Relaxed structures from a DFT study of Mn at the Σ7 (21-30)[0001] symmetric tilt grain boundary in hcp Ru

They can include metastable forms and reference structures, such as a clean host or a free molecule. Learned potentials proposed many of the starting structures, and made any amorphous part.

A slab (MnRu107, net moment 7.3 μB), relaxed in r2SCAN with the first 16 atoms held:
108
Lattice="4.2623 7.1544 0 -4.2623 7.1544 0 0 0 36.46" pbc="T T F"
Ru 1.067 2.347 16.278
Ru 1.067 9.502 16.278
Ru -1.064 6.462 17.182
Ru 3.198 6.462 17.182
Ru 1.067 4.999 17.436
Ru 1.067 12.153 17.436
Ru -1.064 8.826 17.639
Ru 3.198 8.826 17.639
Ru 1.067 2.718 18.807
Ru -1.064 4.32 18.838
Ru 1.067 9.873 18.807
Ru -1.064 11.473 18.838
Ru -3.195 7.293 19.244
Ru 1.067 7.293 19.244
Ru -1.064 8.841 20.022
Ru 3.198 8.842 20.022
Ru -1.119 4.45 6.514
Ru -1.009 11.604 6.514
Mn 1.067 2.832 6.662
Ru 1.067 9.994 6.75
Ru -1.058 6.934 7.327
Ru 3.192 6.934 7.327
Ru 1.067 5.419 7.57
Ru -3.195 5.455 7.591
Ru -1.073 2.35 8.134
Ru -1.055 9.504 8.134
Ru -3.195 7.988 8.441
Ru 1.067 7.981 8.426
Ru -1.067 4.93 9.03
Ru -1.061 12.085 9.03
Ru 1.067 3.421 9.344
Ru 1.067 10.557 9.308
Ru -1.06 7.465 9.901
Ru 3.194 7.465 9.901
Ru 1.067 5.947 10.216
Ru -3.195 5.956 10.223
Ru -1.068 2.871 10.795
Ru -1.06 10.025 10.795
Ru -3.195 8.494 11.057
Ru 1.067 8.493 11.068
Ru -1.066 5.436 11.723
Ru 3.2 5.436 11.723
Ru 1.067 3.9 11.977
Ru 1.067 11.06 11.988
Ru -1.065 7.976 12.538
Ru 3.199 7.976 12.538
Ru -3.195 6.449 12.915
Ru 1.067 6.452 12.913
Ru -1.064 3.384 13.449
Ru -1.064 10.538 13.449
Ru 1.067 1.851 13.685
Ru 1.067 9.003 13.683
Ru -1.064 5.926 14.391
Ru 3.198 5.926 14.39
Ru 1.067 4.4 14.68
Ru 1.067 11.556 14.683
Ru -1.064 8.486 15.118
Ru 3.198 8.486 15.118
Ru -3.195 6.97 15.553
Ru 1.067 6.969 15.552
Ru -1.064 3.915 16.165
Ru -1.064 11.069 16.165
Ru 1.067 4.815 20.315
Ru 1.067 11.969 20.315
Ru -1.064 6.302 20.596
Ru 3.198 6.302 20.596
Ru 1.067 2.236 21.374
Ru 1.067 9.39 21.374
Ru -1.064 3.785 21.546
Ru -1.064 10.94 21.546
Ru -3.195 6.845 22.091
Ru 1.067 6.845 22.091
Ru -1.064 8.363 22.531
Ru 3.198 8.363 22.531
Ru 1.067 4.296 23.026
Ru 1.067 11.451 23.026
Ru -1.064 5.835 23.305
Ru 3.198 5.835 23.305
Ru -3.195 8.878 23.977
Ru 1.067 8.878 23.977
Ru -1.064 3.266 24.227
Ru -1.064 10.42 24.227
Ru -3.195 6.339 24.78
Ru 1.067 6.339 24.78
Ru -1.064 7.861 25.15
Ru 3.198 7.861 25.15
Ru 1.067 3.784 25.695
Ru 1.067 10.938 25.695
Ru -1.064 5.31 25.962
Ru -1.064 12.464 25.962
Ru -3.195 8.41 26.614
Ru 1.067 8.41 26.614
Ru -1.064 2.785 26.909
Ru -1.064 9.94 26.909
Ru -3.195 5.826 27.438
Ru 1.067 5.826 27.438
Ru -1.064 7.34 27.795
Ru 3.198 7.34 27.795
Ru 1.067 3.288 28.351
Ru 1.067 10.442 28.351
Ru -1.064 4.814 28.643
Ru -1.064 11.968 28.643
Ru -3.195 7.732 29.194
Ru 1.067 7.732 29.194
Ru -1.064 2.22 29.444
Ru -1.064 9.374 29.444
Ru -3.195 5.501 29.959
Ru 1.067 5.501 29.959

A slab (MnRu107, net moment 10.4 μB), relaxed in r2SCAN with the first 16 atoms held:
108
Lattice="4.2623 7.1544 0 -4.2623 7.1544 0 0 0 36.46" pbc="T T F"
Ru 1.067 2.347 16.278
Ru 1.067 9.502 16.278
Ru -1.064 6.462 17.182
Ru 3.198 6.462 17.182
Ru 1.067 4.999 17.436
Ru 1.067 12.153 17.436
Ru -1.064 8.826 17.639
Ru 3.198 8.826 17.639
Ru 1.067 2.718 18.807
Ru -1.064 4.32 18.838
Ru 1.067 9.873 18.807
Ru -1.064 11.473 18.838
Ru -3.195 7.293 19.244
Ru 1.067 7.293 19.244
Ru -1.064 8.841 20.022
Ru 3.198 8.842 20.022
Ru -1.064 4.425 6.501
Ru -1.064 11.562 6.545
Ru 1.055 2.883 6.777
Ru 1.079 10.037 6.777
Mn 3.198 7.069 7.135
Ru -1.064 6.912 7.327
Ru -3.201 5.46 7.594
Ru 1.072 5.46 7.594
Ru -1.064 9.481 8.129
Ru -1.064 2.358 8.166
Ru -3.193 7.99 8.415
Ru 1.065 7.99 8.415
Ru -1.064 4.93 9.026
Ru -1.064 12.101 9.057
Ru 1.073 3.419 9.31
Ru 1.061 10.573 9.31
Ru -1.064 7.46 9.894
Ru 3.198 7.458 9.925
Ru -3.2 5.946 10.224
Ru 1.072 5.946 10.224
Ru -1.064 2.877 10.799
Ru -1.064 10.044 10.787
Ru -3.19 8.495 11.06
Ru 1.062 8.495 11.06
Ru -1.064 5.442 11.723
Ru 3.198 5.438 11.727
Ru 1.063 3.91 11.994
Ru 1.071 11.065 11.994
Ru -1.064 7.98 12.536
Ru 3.198 7.981 12.526
Ru -3.193 6.457 12.91
Ru 1.065 6.457 12.91
Ru -1.064 3.388 13.456
Ru -1.064 10.539 13.45
Ru 1.066 1.854 13.681
Ru 1.068 9.008 13.681
Ru -1.064 5.929 14.391
Ru 3.198 5.93 14.396
Ru 1.068 4.405 14.685
Ru 1.066 11.559 14.685
Ru -1.064 8.493 15.115
Ru 3.198 8.488 15.113
Ru -3.193 6.973 15.551
Ru 1.065 6.973 15.552
Ru -1.064 3.916 16.166
Ru -1.064 11.07 16.166
Ru 1.067 4.814 20.317
Ru 1.067 11.969 20.317
Ru -1.064 6.302 20.596
Ru 3.198 6.302 20.596
Ru 1.067 2.235 21.374
Ru 1.067 9.39 21.374
Ru -1.064 3.785 21.547
Ru -1.064 10.939 21.547
Ru -3.195 6.845 22.092
Ru 1.067 6.845 22.092
Ru -1.064 8.362 22.531
Ru 3.198 8.362 22.531
Ru 1.067 4.295 23.027
Ru 1.067 11.45 23.027
Ru -1.064 5.835 23.305
Ru 3.198 5.835 23.305
Ru -3.195 8.877 23.978
Ru 1.067 8.877 23.978
Ru -1.064 3.265 24.227
Ru -1.064 10.42 24.228
Ru -3.195 6.338 24.78
Ru 1.067 6.338 24.78
Ru -1.064 7.86 25.15
Ru 3.198 7.86 25.15
Ru 1.067 3.783 25.696
Ru 1.067 10.938 25.696
Ru -1.064 5.309 25.962
Ru -1.064 12.464 25.962
Ru -3.196 8.409 26.614
Ru 1.067 8.409 26.614
Ru -1.064 2.785 26.909
Ru -1.064 9.938 26.909
Ru -3.195 5.826 27.438
Ru 1.067 5.825 27.438
Ru -1.064 7.339 27.794
Ru 3.198 7.34 27.795
Ru 1.067 3.287 28.351
Ru 1.067 10.441 28.351
Ru -1.064 4.813 28.644
Ru -1.064 11.967 28.643
Ru -3.195 7.731 29.194
Ru 1.067 7.731 29.194
Ru -1.064 2.219 29.444
Ru -1.064 9.374 29.444
Ru -3.197 5.501 29.959
Ru 1.068 5.501 29.959

A slab (MnRu107, net moment 3.9 μB), relaxed in r2SCAN with the first 16 atoms held:
108
Lattice="4.2623 7.1544 0 -4.2623 7.1544 0 0 0 36.46" pbc="T T F"
Ru 1.067 2.347 16.278
Ru 1.067 9.502 16.278
Ru -1.064 6.462 17.182
Ru 3.198 6.462 17.182
Ru 1.067 4.999 17.436
Ru 1.067 12.153 17.436
Ru -1.064 8.826 17.639
Ru 3.198 8.826 17.639
Ru 1.067 2.718 18.807
Ru -1.064 4.32 18.838
Ru 1.067 9.873 18.807
Ru -1.064 11.473 18.838
Ru -3.195 7.293 19.244
Ru 1.067 7.293 19.244
Ru -1.064 8.841 20.022
Ru 3.198 8.842 20.022
Ru -1.064 4.428 6.498
Ru -1.064 11.577 6.526
Ru 1.059 2.871 6.76
Ru 1.075 10.025 6.76
Mn 3.198 7.012 7.184
Ru -1.064 6.926 7.325
Ru -3.196 5.445 7.58
Ru 1.068 5.445 7.58
Ru -1.064 9.492 8.13
Ru -1.064 2.356 8.163
Ru -3.188 7.99 8.428
Ru 1.06 7.99 8.428
Ru -1.064 4.931 9.031
Ru -1.064 12.096 9.053
Ru 1.072 3.416 9.304
Ru 1.062 10.57 9.304
Ru -1.064 7.466 9.897
Ru 3.198 7.459 9.929
Ru -3.198 5.95 10.222
Ru 1.069 5.95 10.222
Ru -1.064 2.875 10.795
Ru -1.064 10.042 10.791
Ru -3.191 8.495 11.062
Ru 1.063 8.495 11.062
Ru -1.064 5.443 11.721
Ru 3.198 5.437 11.724
Ru 1.063 3.91 11.992
Ru 1.071 11.064 11.992
Ru -1.064 7.98 12.537
Ru 3.198 7.981 12.528
Ru -3.194 6.456 12.909
Ru 1.065 6.456 12.909
Ru -1.064 3.388 13.455
Ru -1.064 10.539 13.451
Ru 1.066 1.854 13.682
Ru 1.068 9.009 13.682
Ru -1.064 5.929 14.392
Ru 3.198 5.929 14.396
Ru 1.068 4.404 14.684
Ru 1.066 11.559 14.684
Ru -1.064 8.492 15.116
Ru 3.198 8.487 15.114
Ru -3.194 6.972 15.552
Ru 1.066 6.972 15.552
Ru -1.064 3.916 16.165
Ru -1.064 11.071 16.165
Ru 1.067 4.814 20.317
Ru 1.067 11.969 20.317
Ru -1.064 6.302 20.597
Ru 3.198 6.302 20.597
Ru 1.067 2.235 21.374
Ru 1.067 9.39 21.374
Ru -1.064 3.785 21.547
Ru -1.064 10.939 21.547
Ru -3.195 6.845 22.092
Ru 1.067 6.845 22.092
Ru -1.064 8.362 22.532
Ru 3.198 8.362 22.532
Ru 1.067 4.295 23.027
Ru 1.067 11.45 23.027
Ru -1.064 5.835 23.305
Ru 3.198 5.834 23.305
Ru -3.195 8.877 23.978
Ru 1.067 8.877 23.978
Ru -1.064 3.265 24.228
Ru -1.064 10.42 24.228
Ru -3.195 6.338 24.78
Ru 1.067 6.338 24.78
Ru -1.064 7.86 25.15
Ru 3.198 7.86 25.151
Ru 1.067 3.783 25.696
Ru 1.067 10.938 25.696
Ru -1.064 5.309 25.962
Ru -1.064 12.463 25.962
Ru -3.195 8.409 26.615
Ru 1.067 8.409 26.615
Ru -1.064 2.785 26.909
Ru -1.064 9.939 26.909
Ru -3.195 5.825 27.438
Ru 1.067 5.825 27.438
Ru -1.064 7.34 27.795
Ru 3.198 7.34 27.795
Ru 1.067 3.287 28.351
Ru 1.067 10.441 28.351
Ru -1.064 4.813 28.644
Ru -1.064 11.967 28.644
Ru -3.196 7.731 29.195
Ru 1.067 7.731 29.195
Ru -1.064 2.219 29.444
Ru -1.064 9.374 29.444
Ru -3.196 5.501 29.959
Ru 1.067 5.501 29.959
